Relaxed surfaces of OGaIn36Bi35 (Cm)

Miller indices refer to the conventional cell with roughly a = 20.7 Å, b = 20.6 Å, c = 10.7 Å, beta = 90.1°. A slab's termination, or an adsorbate's site, needn't be the most stable one. Unless it was free, the lattice is the bulk crystal's, which may come from another functional.

A (001) slab with H added as an adsorbate (Bi35GaHIn36O), relaxed in RPBE with the first 45 atoms held:
74
Lattice="14.6343 0 0 -0.0917 14.6341 0 0 0 23.9282" pbc="T T F"
Bi 3.64 1.252 6.125
Bi 3.593 6.099 6.146
Bi 3.584 10.981 6.112
Bi 8.467 11.002 6.146
Bi 13.314 10.987 6.125
Bi 13.378 1.249 6.164
Bi 8.498 1.251 6.16
Bi 8.503 6.093 6.168
Bi 13.345 6.128 6.16
In 1.199 1.242 8.028
In 6.058 1.246 8.036
In 1.164 6.133 8.043
In 6.044 6.111 8.036
In 3.59 8.549 8.027
In 8.47 8.552 8.036
In 13.334 8.569 8.036
In 1.142 10.976 7.986
In 6.016 10.99 8.027
In 3.574 13.423 7.986
In 8.418 13.432 8.043
In 13.309 13.427 8.028
In 10.944 1.245 8.055
In 3.605 3.679 8.052
In 8.498 3.68 8.088
In 13.367 3.682 8.055
In 10.916 6.113 8.088
In 10.887 11.006 8.052
Bi 1.169 13.381 10.022
Bi 1.17 3.692 10.079
Bi 6.041 3.667 10.076
Bi 10.955 3.656 10.111
Bi 1.14 8.569 10.059
Bi 6.018 8.563 10.074
Bi 10.914 8.57 10.076
Bi 5.981 13.44 10.059
Bi 10.858 13.441 10.079
Ga 13.495 1.132 10.549
Bi 3.546 1.228 11.396
Bi 8.483 1.24 11.362
Bi 3.61 6.123 11.351
Bi 8.464 6.132 11.355
Bi 13.356 6.143 11.362
Bi 3.589 10.976 11.366
Bi 8.443 10.985 11.351
Bi 13.336 11.081 11.396
O 14.147 0.484 12.611
H 13.524 1.103 13.055
In 1.134 6.105 13.347
In 8.445 13.462 13.347
In 6.034 1.252 13.383
In 10.874 1.492 13.408
In 3.563 3.729 13.4
In 8.417 3.729 13.417
In 13.118 3.751 13.408
In 6.036 6.124 13.404
In 10.866 6.194 13.417
In 3.607 8.516 13.419
In 8.456 8.56 13.404
In 13.328 8.592 13.383
In 1.221 10.885 13.383
In 6.05 10.974 13.419
In 10.836 11.048 13.4
In 3.666 13.345 13.383
In 1.505 1.076 13.773
In 13.476 13.123 13.773
Bi 0.997 3.652 15.256
Bi 5.981 3.671 15.306
Bi 1.138 8.485 15.304
Bi 6.028 8.552 15.328
Bi 10.909 8.631 15.306
Bi 6.065 13.443 15.304
Bi 10.897 13.614 15.256
Bi 10.692 3.918 15.434
Bi 1.347 13.204 15.499

A (001) slab with H added as an adsorbate (Bi35GaHIn36O), relaxed in RPBE with the first 45 atoms held:
74
Lattice="14.6343 0 0 -0.0917 14.6341 0 0 0 23.9282" pbc="T T F"
Bi 3.64 1.252 6.125
Bi 3.593 6.099 6.146
Bi 3.584 10.981 6.112
Bi 8.467 11.002 6.146
Bi 13.314 10.987 6.125
Bi 13.378 1.249 6.164
Bi 8.498 1.251 6.16
Bi 8.503 6.093 6.168
Bi 13.345 6.128 6.16
In 1.199 1.242 8.028
In 6.058 1.246 8.036
In 1.164 6.133 8.043
In 6.044 6.111 8.036
In 3.59 8.549 8.027
In 8.47 8.552 8.036
In 13.334 8.569 8.036
In 1.142 10.976 7.986
In 6.016 10.99 8.027
In 3.574 13.423 7.986
In 8.418 13.432 8.043
In 13.309 13.427 8.028
In 10.944 1.245 8.055
In 3.605 3.679 8.052
In 8.498 3.68 8.088
In 13.367 3.682 8.055
In 10.916 6.113 8.088
In 10.887 11.006 8.052
Bi 1.169 13.381 10.022
Bi 1.17 3.692 10.079
Bi 6.041 3.667 10.076
Bi 10.955 3.656 10.111
Bi 1.14 8.569 10.059
Bi 6.018 8.563 10.074
Bi 10.914 8.57 10.076
Bi 5.981 13.44 10.059
Bi 10.858 13.441 10.079
Ga 13.495 1.132 10.549
Bi 3.546 1.228 11.396
Bi 8.483 1.24 11.362
Bi 3.61 6.123 11.351
Bi 8.464 6.132 11.355
Bi 13.356 6.143 11.362
Bi 3.589 10.976 11.366
Bi 8.443 10.985 11.351
Bi 13.336 11.081 11.396
O 14.149 1.935 12.22
H 12.278 0.135 12.708
In 6.024 1.226 13.388
In 3.631 3.713 13.41
In 8.487 3.674 13.367
In 13.468 3.706 13.378
In 6.033 6.105 13.412
In 10.902 6.079 13.35
In 1.177 6.156 13.384
In 3.575 8.545 13.415
In 8.424 8.519 13.419
In 13.322 8.576 13.394
In 10.785 10.885 13.429
In 1.132 10.997 13.386
In 5.976 10.954 13.427
In 8.293 13.347 13.405
In 3.5 13.408 13.371
In 1.227 1.335 13.484
In 10.702 0.95 13.623
In 13.011 13.228 13.686
Bi 11.038 3.521 15.185
Bi 0.953 13.521 15.245
Bi 6.074 3.657 15.302
Bi 10.886 8.447 15.312
Bi 6.002 8.531 15.333
Bi 1.125 8.573 15.305
Bi 5.88 13.42 15.316
Bi 1.209 3.759 15.35
Bi 10.538 13.142 15.527

A (001) slab with OH added as an adsorbate (Bi35GaHIn36O2), relaxed in RPBE with the first 45 atoms held:
75
Lattice="14.6343 0 0 -0.0917 14.6341 0 0 0 23.9282" pbc="T T F"
Bi 3.64 1.252 6.125
Bi 3.593 6.099 6.146
Bi 3.584 10.981 6.112
Bi 8.467 11.002 6.146
Bi 13.314 10.987 6.125
Bi 13.378 1.249 6.164
Bi 8.498 1.251 6.16
Bi 8.503 6.093 6.168
Bi 13.345 6.128 6.16
In 1.199 1.242 8.028
In 6.058 1.246 8.036
In 1.164 6.133 8.043
In 6.044 6.111 8.036
In 3.59 8.549 8.027
In 8.47 8.552 8.036
In 13.334 8.569 8.036
In 1.142 10.976 7.986
In 6.016 10.99 8.027
In 3.574 13.423 7.986
In 8.418 13.432 8.043
In 13.309 13.427 8.028
In 10.944 1.245 8.055
In 3.605 3.679 8.052
In 8.498 3.68 8.088
In 13.367 3.682 8.055
In 10.916 6.113 8.088
In 10.887 11.006 8.052
Bi 1.169 13.381 10.022
Bi 1.17 3.692 10.079
Bi 6.041 3.667 10.076
Bi 10.955 3.656 10.111
Bi 1.14 8.569 10.059
Bi 6.018 8.563 10.074
Bi 10.914 8.57 10.076
Bi 5.981 13.44 10.059
Bi 10.858 13.441 10.079
Ga 13.495 1.132 10.549
Bi 3.546 1.228 11.396
Bi 8.483 1.24 11.362
Bi 3.61 6.123 11.351
Bi 8.464 6.132 11.355
Bi 13.356 6.143 11.362
Bi 3.589 10.976 11.366
Bi 8.443 10.985 11.351
Bi 13.336 11.081 11.396
O 12.756 0.552 12.336
H 13.798 1.671 12.907
O 14.498 2.378 13.029
In 8.483 3.695 13.315
In 10.914 6.096 13.349
In 1.252 6.279 13.346
In 1.157 11.007 13.345
In 10.878 1.139 13.438
In 6.041 1.231 13.38
In 3.756 3.782 13.359
In 6.075 6.167 13.423
In 3.633 8.588 13.43
In 8.472 8.559 13.409
In 13.334 8.59 13.374
In 6.017 11 13.414
In 10.851 10.961 13.401
In 3.529 13.419 13.374
In 8.377 13.407 13.381
In 13.227 13.371 13.528
In 1.62 1.552 14.082
In 13.675 4.134 14.074
Bi 10.981 3.585 15.262
Bi 6.131 3.679 15.301
Bi 10.917 8.508 15.294
Bi 1.146 8.639 15.308
Bi 6.048 8.576 15.341
Bi 5.951 13.444 15.303
Bi 1.045 13.499 15.322
Bi 10.777 13.373 15.36
Bi 1.648 4.17 15.674
